Relaxed crystal structures

CoVSe2 (P-4m2), relaxed in r2SCAN:
{"group": "P-4m2", "cell": {"a": 3.764, "c": 6.079}, "sites": [["V", "1a", 0, 0, 0], ["Co", "1b", 0.5, 0.5, 0], ["Se", "2g", 0, 0.5, 0.2522]]}
